Relaxed structures: P63mc CdSe(10-10) on P21/c ZrO2(11-1)

3 cells of CdSe(10-10) on 2 of ZrO2(11-1), with [0001] along [101]; the film is strained by +1.4% and −4.1% in the plane and +1.4% along its normal. The learned potential PET-MAD placed the film on the substrate, for up to three pairs of terminations. DFT then relaxed up to 6 Å on each side of the interface, with the rest of the substrate held and the rest of the film rigid, and the same atoms of each slab alone.

The strained slab of P63mc CdSe(10-10) alone (36 Cd and 36 Se atoms), relaxed in r2SCAN+rVV10:
72
Lattice="6.7735 0 0 -0.2732 13.1328 0 0 0 34.56" pbc="T T F"
Se 3.686 1.2 6.938
Se 3.595 5.578 6.939
Se 3.505 9.956 6.94
Cd 1.321 1.193 7.804
Cd 1.231 5.571 7.805
Cd 1.141 9.949 7.806
Cd 4.155 3.402 8.306
Cd 4.064 7.78 8.307
Cd 3.973 12.158 8.307
Se 0.064 3.359 8.49
Se -0.027 7.737 8.49
Se -0.119 12.115 8.49
Se 3.466 3.371 10.908
Se 3.374 7.749 10.908
Se 3.283 12.127 10.908
Cd 0.839 3.383 11.02
Cd 0.748 7.761 11.02
Cd 0.657 12.138 11.02
Se 0.069 1.177 12.217
Cd 4.208 1.196 12.216
Se -0.022 5.555 12.217
Cd 4.117 5.574 12.216
Se -0.113 9.933 12.217
Cd 4.026 9.952 12.216
Cd 0.822 1.191 14.749
Se 3.455 1.182 14.746
Cd 0.731 5.568 14.749
Se 3.364 5.56 14.746
Cd 0.639 9.946 14.749
Se 3.273 9.938 14.746
Se 0.023 3.366 16.017
Cd 4.162 3.385 16.015
Se -0.068 7.744 16.017
Cd 4.071 7.763 16.015
Se -0.159 12.121 16.017
Cd 3.98 12.14 16.015
Cd 0.776 3.38 18.549
Se 3.41 3.371 18.546
Se 3.319 7.749 18.546
Cd 0.685 7.757 18.549
Cd 0.594 12.135 18.549
Se 3.228 12.126 18.546
Se 0.069 1.177 19.817
Cd 4.208 1.196 19.815
Se -0.022 5.555 19.817
Cd 4.117 5.574 19.815
Se -0.113 9.933 19.817
Cd 4.026 9.952 19.815
Cd 0.822 1.191 22.349
Se 3.455 1.182 22.346
Cd 0.731 5.568 22.349
Se 3.364 5.56 22.346
Cd 0.639 9.946 22.349
Se 3.273 9.938 22.346
Cd 4.221 3.389 23.545
Cd 4.13 7.766 23.545
Cd 4.039 12.144 23.545
Se 0.078 3.366 23.654
Se -0.013 7.743 23.654
Se -0.104 12.121 23.654
Se 3.454 3.368 26.08
Se 3.363 7.746 26.08
Se 3.272 12.124 26.08
Cd 0.768 3.403 26.251
Cd 0.677 7.78 26.251
Cd 0.586 12.158 26.251
Cd 4.714 1.205 26.759
Cd 4.623 5.582 26.759
Cd 4.532 9.96 26.759
Se 0.304 1.2 27.622
Se 0.213 5.578 27.622
Se 0.122 9.956 27.622
